Relaxed structures from a DFT study of P on O's site in MgO (Fm-3m)

They can include metastable forms and reference structures, such as a clean host or a free molecule. Learned potentials proposed many of the starting structures, and made any amorphous part.

A periodic cell (Mg80O79P, charge +2, net moment 1 μB), relaxed in HSE06:
160
Lattice="4.2038 8.4076 -8.4076 8.4076 8.4076 4.2038 8.4076 -8.4076 4.2038" pbc="T T T"
Mg 4.235 6.306 -6.324
O 6.329 6.313 -6.301
Mg 8.416 6.345 -6.262
Mg 6.318 8.416 -6.317
O 8.403 8.426 -6.287
O 8.414 4.212 -6.236
O 8.422 2.1 -4.205
Mg 10.522 2.101 -4.214
O 2.132 4.199 -4.202
Mg 4.223 4.196 -4.201
O 6.317 4.199 -4.199
Mg 8.415 4.203 -4.189
O 10.519 4.211 -4.207
O 4.229 6.291 -4.214
Mg 6.318 6.282 -4.207
O 8.408 6.328 -4.182
Mg 10.515 6.318 -4.2
Mg 8.401 8.433 -4.186
O 10.503 8.422 -4.188
Mg 10.542 10.513 -4.209
O 10.539 12.612 -4.215
O 6.298 8.457 -4.146
O 8.37 10.536 -4.143
Mg 12.616 2.079 -2.153
O 12.625 4.21 -2.178
Mg 6.354 0.049 -2.107
O 8.456 0.034 -2.107
Mg 10.546 0.017 -2.119
O 12.64 -0.008 -2.122
O 2.105 2.1 -2.119
Mg 4.221 2.108 -2.105
O 6.324 2.107 -2.105
Mg 8.425 2.106 -2.113
O 10.527 2.108 -2.122
O 14.719 2.112 -2.11
O 4.217 4.191 -2.103
Mg 6.32 4.185 -2.104
O 8.425 4.201 -2.106
Mg 10.499 4.203 -2.144
Mg 14.755 4.22 -2.146
O 6.326 6.26 -2.099
Mg 8.431 6.29 -2.099
O 10.52 6.312 -2.101
Mg 12.63 6.334 -2.144
O 14.731 6.311 -2.117
Mg 6.305 8.238 -2.101
Mg 10.54 8.4 -2.1
O 12.629 8.406 -2.107
Mg 14.727 8.407 -2.108
O 8.368 8.464 -2.097
Mg 8.59 10.527 -2.1
O 10.567 10.507 -2.1
Mg 12.636 10.506 -2.102
O 14.723 10.51 -2.099
Mg 16.812 10.485 -2.067
Mg 10.581 12.634 -2.105
O 12.639 12.615 -2.11
Mg 14.702 12.61 -2.069
Mg 12.588 4.237 -0.253
Mg 12.619 -0.049 -0.051
Mg 14.67 2.159 -0.056
Mg 6.33 -2.062 0.032
O 8.436 -2.098 -0.009
Mg 10.537 -2.11 -0.004
O 2.122 -0.004 -0.018
Mg 4.217 0.025 0.01
O 6.313 0.013 0.007
Mg 8.415 0.007 -0.004
O 10.526 -0.014 0.001
Mg 2.114 2.103 -0.016
O 4.212 2.103 -0.001
Mg 6.313 2.103 -0.002
O 8.411 2.101 -0.008
Mg 10.492 2.088 -0.04
O 12.585 2.067 -0.048
Mg 4.224 4.194 -0.005
O 6.32 4.195 -0.002
Mg 8.404 4.196 -0.022
O 10.529 4.195 -0.012
O 14.754 4.249 -0.037
Mg 16.878 4.218 -0.043
Mg 6.318 6.278 0.006
O 8.421 6.31 -0.006
Mg 10.528 6.305 0.001
O 12.636 6.3 -0.006
Mg 14.744 6.34 -0.035
O 16.852 6.311 0
Mg 18.953 6.315 -0.02
Mg 8.409 8.422 -0.011
O 10.52 8.411 -0.006
Mg 12.634 8.427 -0.018
O 14.733 8.417 -0.012
Mg 16.841 8.416 -0.009
O 18.944 8.41 -0.015
Mg 10.551 10.512 0.007
O 12.631 10.51 -0.004
Mg 14.727 10.509 0
Mg 6.337 -4.187 2.14
O 8.425 -4.209 2.105
Mg 10.528 -4.214 2.106
Mg 12.608 -2.16 2.102
O 6.303 -2.092 2.117
Mg 8.402 -2.114 2.106
O 10.508 -2.129 2.098
Mg 10.418 -0.098 2.099
O 12.626 -0.125 2.099
Mg 6.302 0.004 2.113
O 8.381 -0.027 2.101
Mg 12.337 1.721 2.083
O 10.414 2.012 2.094
Mg 4.209 2.108 2.099
O 6.3 2.099 2.114
Mg 8.375 2.068 2.096
O 14.191 2.643 2.099
P 12.963 3.869 2.099
Mg 10.384 4.138 2.09
O 4.229 4.201 2.095
Mg 6.322 4.201 2.09
O 8.399 4.195 2.09
O 16.955 4.209 2.101
Mg 15.109 4.498 2.112
O 10.591 6.243 2.091
O 6.326 6.315 2.084
Mg 8.418 6.308 2.087
O 18.967 6.323 2.091
O 14.818 6.421 2.099
Mg 16.933 6.412 2.096
Mg 12.693 6.452 2.099
O 8.425 8.406 2.075
Mg 10.524 8.419 2.09
O 12.633 8.437 2.094
O 14.708 0.048 4.144
O 16.782 2.124 4.145
O 8.422 -6.313 4.183
Mg 8.425 -4.204 4.184
O 10.53 -4.207 4.193
O 8.414 -2.097 4.194
Mg 10.521 -2.113 4.2
O 12.631 -2.118 4.207
Mg 8.409 -0.001 4.204
O 10.519 -0.015 4.192
Mg 12.615 -0.048 4.241
O 8.417 2.1 4.203
Mg 10.495 2.089 4.226
O 12.585 2.077 4.233
Mg 8.416 4.203 4.203
O 10.537 4.197 4.197
Mg 16.878 4.216 4.248
O 14.761 4.251 4.244
O 8.44 6.301 4.179
Mg 10.534 6.305 4.189
O 12.635 6.309 4.207
Mg 8.429 8.403 4.182
Mg 14.671 2.159 4.253
Mg 12.596 4.249 4.45
Mg 12.635 -2.104 6.303
O 12.631 -0.009 6.306
Mg 14.729 0.004 6.3
O 14.718 2.11 6.3
Mg 16.824 2.1 6.301

A periodic cell (Mg80O79P, charge +1, net moment 2 μB), relaxed in HSE06:
160
Lattice="4.2038 8.4076 -8.4076 8.4076 8.4076 4.2038 8.4076 -8.4076 4.2038" pbc="T T T"
Mg 6.06 8.452 -6.352
Mg 8.452 6.056 -6.261
Mg 4.175 6.288 -6.311
O 6.317 6.314 -6.307
O 8.407 2.091 -4.194
Mg 10.505 2.097 -4.202
O 12.601 2.104 -4.208
Mg 4.207 4.213 -4.214
O 6.311 4.201 -4.21
Mg 8.411 4.161 -4.162
O 10.512 4.191 -4.197
O 4.21 6.315 -4.217
Mg 6.317 6.308 -4.208
O 8.421 6.253 -4.151
Mg 10.528 6.286 -4.183
O 6.316 8.408 -4.215
Mg 12.654 8.404 -4.161
O 8.408 10.502 -4.212
Mg 10.507 10.502 -4.205
O 10.504 12.61 -4.207
O 12.609 14.714 -4.201
O 10.562 8.395 -4.15
Mg 8.452 8.362 -3.957
O 8.406 -0.001 -2.095
Mg 10.492 0.001 -2.105
O 12.542 0.005 -2.11
O 2.104 2.105 -2.116
Mg 4.205 2.143 -2.144
O 6.303 2.098 -2.102
Mg 8.404 2.097 -2.089
O 10.498 2.105 -2.096
Mg 12.571 2.141 -2.105
O 14.664 2.153 -2.114
O 4.209 4.222 -2.122
Mg 6.307 4.203 -2.101
O 8.404 4.185 -2.079
Mg 10.506 4.203 -2.091
O 12.597 4.217 -2.099
Mg 14.676 4.245 -2.103
O 6.311 6.309 -2.1
Mg 8.409 6.264 -2.058
O 10.51 6.302 -2.086
Mg 12.611 6.306 -2.094
O 14.71 6.315 -2.099
Mg 10.546 8.405 -2.061
O 12.626 8.408 -2.085
Mg 14.722 8.408 -2.094
Mg 8.406 10.529 -2.074
O 10.505 10.509 -2.101
Mg 12.611 10.511 -2.103
O 14.712 10.503 -2.103
O 16.822 12.539 -2.097
Mg 10.507 12.609 -2.104
O 12.611 12.612 -2.107
Mg 14.697 12.581 -2.103
O 8.41 8.402 -2.032
Mg 4.162 0.045 -0.245
O 2.052 0.012 -0.052
O 4.193 2.154 -0.051
Mg 6.304 -2.1 0.01
O 8.41 -2.099 0.005
Mg 10.512 -2.104 -0.004
O 6.298 -0.001 0.013
Mg 8.436 -0.002 -0.012
O 10.511 0 0.001
Mg 12.586 0.002 0.014
Mg 2.086 2.121 -0.019
Mg 6.297 2.099 0.007
O 8.404 2.092 0.016
Mg 10.51 2.103 0.006
O 12.611 2.098 -0.003
Mg 14.718 2.1 -0.008
Mg 4.203 4.246 -0.039
O 6.303 4.206 0.008
Mg 8.407 4.194 0.012
O 10.51 4.199 0.009
Mg 12.612 4.201 0.002
O 14.718 4.207 0
Mg 16.814 4.235 0.021
Mg 6.306 6.308 0.006
O 8.408 6.295 0.014
Mg 10.512 6.298 0.006
O 12.615 6.3 -0.001
Mg 14.715 6.31 0.001
O 16.813 6.313 0.008
Mg 18.911 6.308 0.001
Mg 8.401 8.405 0.013
O 10.511 8.407 0.001
Mg 12.62 8.41 -0.011
O 14.721 8.408 -0.001
Mg 16.818 8.407 0
O 18.907 8.407 -0.005
Mg 10.509 10.517 -0.004
O 12.613 10.52 -0.012
Mg 14.715 10.506 -0.004
O 10.512 12.616 -0.007
O 12.611 8.412 2.034
Mg 6.345 -4.246 2.106
O 8.425 -4.217 2.101
Mg 10.516 -4.203 2.093
O 6.357 -2.153 2.116
Mg 8.45 -2.141 2.107
O 10.523 -2.106 2.098
Mg 12.617 -2.097 2.091
P 4.205 0 2.103
O 8.479 -0.006 2.112
Mg 10.529 -0.002 2.107
O 12.615 0 2.097
Mg 14.694 -0.001 2.129
O 6.297 2.093 2.106
Mg 8.439 2.119 2.109
O 10.52 2.106 2.105
Mg 12.616 2.101 2.097
O 14.719 2.096 2.099
Mg 4.161 2.351 2.06
Mg 6.324 4.234 2.105
O 8.41 4.202 2.109
Mg 10.515 4.206 2.106
O 12.617 4.202 2.102
Mg 14.715 4.204 2.103
O 16.812 4.205 2.104
O 6.309 6.312 2.105
Mg 8.41 6.303 2.105
O 10.517 6.306 2.103
Mg 12.615 6.286 2.075
O 14.71 6.311 2.107
Mg 16.813 6.306 2.109
O 18.909 6.301 2.1
O 8.395 8.406 2.087
Mg 10.476 8.41 2.063
Mg 14.735 8.408 2.077
Mg 6.555 -0.045 2.151
Mg 8.409 -4.204 4.205
O 10.51 -4.191 4.199
O 8.421 -2.105 4.21
Mg 10.517 -2.098 4.204
O 12.615 -2.091 4.196
O 10.522 0 4.211
Mg 12.612 0 4.205
O 14.708 -0.001 4.207
O 8.413 2.1 4.203
Mg 10.518 2.099 4.205
O 12.616 2.094 4.198
Mg 14.714 2.097 4.205
O 16.814 2.107 4.207
Mg 8.409 4.204 4.205
O 10.518 4.205 4.209
Mg 12.615 4.173 4.185
O 14.711 4.2 4.206
Mg 16.817 4.207 4.204
Mg 10.515 6.313 4.207
O 12.614 6.313 4.214
O 12.607 -4.131 6.303
Mg 12.611 -2.08 6.306
O 12.613 0 6.307
Mg 14.707 -0.001 6.3
Mg 12.615 2.08 6.307
O 14.719 2.092 6.305
Mg 16.818 2.101 6.3
Mg 16.775 0.003 8.367

A periodic cell (Mg80O79P, net moment 1 μB), relaxed in HSE06:
160
Lattice="4.2038 8.4076 -8.4076 8.4076 8.4076 4.2038 8.4076 -8.4076 4.2038" pbc="T T T"
Mg 4.237 8.409 -8.374
O 8.403 4.218 -6.303
Mg 4.2 6.298 -6.308
O 6.305 6.3 -6.312
Mg 6.314 8.407 -6.31
O 6.305 8.402 -4.26
O 8.403 2.102 -4.196
Mg 10.509 2.14 -4.17
O 12.616 2.108 -4.188
O 2.108 4.21 -4.204
Mg 4.202 4.203 -4.208
O 6.304 4.181 -4.227
Mg 8.408 4.204 -4.204
O 10.511 4.226 -4.182
Mg 12.613 4.205 -4.2
O 4.199 6.3 -4.22
Mg 6.306 6.267 -4.239
O 8.413 6.305 -4.212
Mg 10.512 6.31 -4.196
Mg 8.431 8.406 -4.221
O 10.52 8.408 -4.21
O 8.407 10.507 -4.207
Mg 10.505 10.508 -4.196
O 12.6 10.514 -4.204
O 10.505 12.601 -4.193
Mg 12.603 12.616 -4.203
O 12.607 14.712 -4.193
Mg 6.266 8.366 -2.309
O 6.306 6.227 -2.181
O 8.398 0 -2.103
Mg 10.501 0 -2.098
O 12.612 0 -2.102
O 2.112 2.104 -2.097
Mg 4.205 2.1 -2.102
O 6.304 2.092 -2.108
Mg 8.407 2.099 -2.103
O 10.511 2.107 -2.097
Mg 12.616 2.109 -2.101
O 14.718 2.107 -2.104
O 4.201 4.193 -2.106
Mg 6.306 4.168 -2.141
O 8.412 4.19 -2.106
Mg 10.514 4.21 -2.098
O 12.618 4.207 -2.102
Mg 14.719 4.211 -2.106
Mg 8.409 6.303 -2.102
O 10.523 6.307 -2.1
Mg 12.616 6.304 -2.104
O 14.712 6.31 -2.109
O 8.439 8.399 -2.13
Mg 10.529 8.406 -2.117
O 12.612 8.407 -2.102
Mg 14.694 8.409 -2.088
O 16.784 8.416 -2.075
Mg 8.39 10.493 -2.084
O 10.511 10.505 -2.096
Mg 12.607 10.511 -2.101
O 14.7 10.508 -2.105
Mg 10.504 12.603 -2.099
O 12.605 12.607 -2.103
Mg 14.709 12.605 -2.107
Mg 6.306 -2.089 0.001
O 8.408 -2.097 -0.002
Mg 10.51 -2.104 -0.005
O 2.123 0.001 0.024
Mg 4.211 0.001 0.009
O 6.306 0 -0.001
Mg 8.401 -0.001 -0.01
O 10.488 -0.001 -0.025
Mg 12.579 -0.002 -0.035
Mg 2.102 2.104 0.004
O 4.204 2.097 0.001
Mg 6.306 2.089 -0.002
O 8.409 2.093 -0.004
Mg 10.515 2.1 -0.004
O 12.616 2.102 -0.012
Mg 14.716 2.122 -0.02
O 6.31 4.145 -0.006
Mg 4.185 4.184 -0.003
Mg 8.444 4.169 -0.001
O 10.533 4.183 0
Mg 12.621 4.199 -0.002
O 14.718 4.214 -0.012
Mg 16.815 4.204 -0.001
Mg 6.347 6.098 -0.042
O 8.486 6.228 0.001
Mg 10.546 6.269 0.003
O 12.623 6.301 -0.001
Mg 14.719 6.307 -0.009
O 16.816 6.308 0.002
Mg 18.914 6.285 0.019
Mg 8.615 8.365 0.044
O 10.567 8.402 0.009
Mg 12.621 8.406 0.004
O 14.703 8.407 0.005
Mg 16.793 8.409 0.016
Mg 10.528 10.528 0.005
O 12.613 10.509 0
Mg 14.711 10.505 -0.009
O 18.918 8.413 0.055
O 12.535 0 2.022
Mg 6.306 -4.169 2.139
O 8.411 -4.193 2.105
Mg 10.51 -4.204 2.101
Mg 4.205 -2.099 2.102
O 6.308 -2.092 2.107
Mg 8.407 -2.1 2.101
O 10.5 -2.105 2.095
Mg 12.611 -2.104 2.097
O 4.214 0 2.102
Mg 6.31 0.001 2.101
O 8.4 0 2.092
Mg 10.476 0 2.061
Mg 4.206 2.102 2.102
O 6.305 2.096 2.105
Mg 8.402 2.101 2.1
O 10.495 2.105 2.094
Mg 12.611 2.103 2.1
O 14.707 2.134 2.07
O 4.207 4.2 2.099
Mg 6.306 4.183 2.122
O 8.406 4.193 2.105
Mg 10.51 4.204 2.101
O 12.613 4.214 2.098
Mg 14.714 4.224 2.081
O 16.812 4.207 2.104
O 6.313 6.273 2.133
Mg 8.409 6.304 2.103
O 10.524 6.302 2.108
Mg 12.617 6.306 2.102
O 14.714 6.311 2.098
Mg 16.813 6.306 2.101
O 18.912 6.3 2.103
Mg 10.543 8.407 2.142
O 12.619 8.407 2.111
Mg 14.709 8.407 2.102
O 8.485 8.408 2.181
O 10.503 -4.21 4.203
O 8.406 -2.102 4.202
Mg 10.491 -2.121 4.198
O 12.582 -2.132 4.193
Mg 8.398 0.002 4.198
O 10.453 0.005 4.193
Mg 12.404 0.042 4.159
P 14.713 0 4.203
Mg 10.473 2.138 4.2
O 16.845 2.132 4.213
O 12.533 2.18 4.202
Mg 14.672 2.309 4.244
O 10.486 4.224 4.203
Mg 12.575 4.238 4.204
Mg 16.834 4.224 4.206
O 14.709 4.262 4.209
Mg 10.504 6.308 4.206
O 12.61 6.314 4.206
Mg 12.629 -2.085 6.287
Mg 12.611 2.105 6.304
Mg 16.816 2.104 6.31
O 14.713 2.18 6.383
Mg 14.754 0.041 6.511

A periodic cell (Mg80O79P, charge -1), relaxed in HSE06:
160
Lattice="4.2038 8.4076 -8.4076 8.4076 8.4076 4.2038 8.4076 -8.4076 4.2038" pbc="T T T"
Mg 4.214 6.317 -6.319
O 6.305 6.219 -6.219
O 8.493 8.408 -6.217
Mg 6.304 8.408 -6.14
O 8.406 2.104 -4.207
Mg 10.487 2.13 -4.208
O 12.525 2.189 -4.206
Mg 4.204 4.204 -4.205
O 6.307 4.181 -4.182
Mg 8.404 4.21 -4.205
O 10.487 4.227 -4.204
Mg 12.584 4.227 -4.205
O 4.195 6.302 -4.19
Mg 6.303 6.278 -4.181
O 8.409 6.304 -4.186
Mg 10.502 6.308 -4.203
O 12.612 6.313 -4.201
O 6.3 8.408 -4.158
Mg 8.43 8.408 -4.18
O 10.533 8.408 -4.176
Mg 12.615 8.408 -4.195
O 8.409 10.512 -4.186
Mg 10.502 10.507 -4.203
O 12.612 10.502 -4.201
O 10.487 12.589 -4.204
Mg 12.584 12.588 -4.205
O 12.525 14.626 -4.206
O 2.104 2.189 -2.19
O 8.408 0 -2.103
Mg 10.485 0 -2.08
Mg 4.195 2.091 -2.09
O 6.325 2.104 -2.103
Mg 8.408 2.107 -2.103
O 10.492 2.104 -2.102
Mg 12.622 2.091 -2.115
O 4.21 4.219 -2.106
Mg 6.306 4.197 -2.098
O 8.408 4.204 -2.103
Mg 10.51 4.197 -2.107
O 12.607 4.219 -2.099
Mg 14.713 4.227 -2.075
O 16.819 4.219 -2.097
O 6.304 6.304 -2.1
Mg 8.408 6.301 -2.103
O 10.512 6.304 -2.105
Mg 12.614 6.305 -2.102
O 14.718 6.313 -2.103
O 8.408 8.408 -2.103
Mg 10.518 8.408 -2.103
O 12.625 8.408 -2.104
Mg 14.723 8.408 -2.106
Mg 8.408 10.515 -2.103
O 10.512 10.512 -2.105
Mg 12.614 10.51 -2.102
O 14.718 10.502 -2.103
Mg 10.51 12.618 -2.107
O 12.607 12.596 -2.099
Mg 14.713 12.588 -2.075
O 16.819 12.596 -2.097
O 12.522 0 -2.017
O 14.712 2.189 -2.015
Mg 6.329 -2.129 0.003
O 8.411 -2.104 0.001
Mg 10.508 -2.099 -0.009
P 2.102 0 -0.001
Mg 4.37 0 0.001
O 6.353 0 0.005
Mg 8.408 0 0.007
O 10.481 0 0.022
Mg 12.58 0 0.02
Mg 6.329 2.13 0.003
O 8.411 2.104 0.001
Mg 10.508 2.1 -0.009
O 12.603 2.105 0.014
Mg 14.71 2.13 0.022
O 4.292 2.189 0.001
Mg 2.102 2.269 -0.001
Mg 4.232 4.227 0
O 6.329 4.227 -0.002
Mg 8.413 4.21 -0.001
O 10.509 4.181 -0.024
Mg 12.612 4.204 -0.001
O 14.715 4.227 0.022
Mg 16.811 4.197 -0.001
Mg 6.314 6.308 -0.002
O 8.408 6.304 -0.019
Mg 10.514 6.278 -0.024
O 12.621 6.302 -0.016
Mg 14.715 6.308 0.007
O 16.813 6.304 -0.003
Mg 18.894 6.278 -0.004
Mg 8.386 8.408 -0.025
O 10.516 8.408 -0.047
Mg 12.644 8.408 -0.021
O 14.743 8.408 -0.024
Mg 16.816 8.408 -0.008
O 18.871 8.408 -0.007
Mg 20.853 8.408 -0.003
Mg 10.514 10.537 -0.024
O 12.621 10.513 -0.016
Mg 14.715 10.507 0.007
Mg 10.512 8.408 1.935
O 10.512 6.219 2.014
O 8.323 8.408 2.011
O 12.702 8.408 2.016
Mg 6.306 -4.204 2.101
O 8.405 -4.188 2.096
Mg 10.51 -4.18 2.073
Mg 4.192 -2.091 2.091
O 6.321 -2.105 2.11
Mg 8.407 -2.102 2.103
O 10.506 -2.095 2.101
Mg 12.61 -2.102 2.1
Mg 6.327 0 2.133
O 8.41 0 2.114
Mg 10.5 0 2.104
O 12.599 0 2.103
Mg 14.706 0 2.101
Mg 4.192 2.091 2.091
O 6.321 2.105 2.11
Mg 8.407 2.103 2.103
O 10.506 2.095 2.101
Mg 12.61 2.103 2.1
O 14.712 2.104 2.104
Mg 6.306 4.204 2.101
O 8.405 4.188 2.096
Mg 10.51 4.181 2.073
O 12.617 4.188 2.097
Mg 14.714 4.21 2.106
O 16.816 4.204 2.101
O 6.291 6.302 2.092
Mg 8.42 6.317 2.111
Mg 12.602 6.317 2.113
O 14.732 6.304 2.1
Mg 16.816 6.301 2.101
O 18.899 6.304 2.102
Mg 14.738 8.408 2.079
O 10.51 -4.156 4.203
Mg 10.51 -2.096 4.203
O 12.612 -2.095 4.199
O 10.51 0 4.203
Mg 12.609 0 4.193
O 14.691 0 4.174
Mg 10.51 2.096 4.203
O 12.612 2.095 4.199
Mg 14.722 2.1 4.201
O 16.815 2.104 4.185
O 10.51 4.156 4.203
Mg 12.64 4.181 4.203
O 14.737 4.181 4.202
Mg 16.82 4.197 4.203
O 18.917 4.227 4.18
Mg 10.51 6.139 4.203
O 12.699 6.219 4.205
Mg 12.613 -2.102 6.303
O 12.61 0 6.292
Mg 14.693 0 6.273
Mg 12.613 2.103 6.303
O 14.699 2.105 6.296
Mg 16.828 2.091 6.315
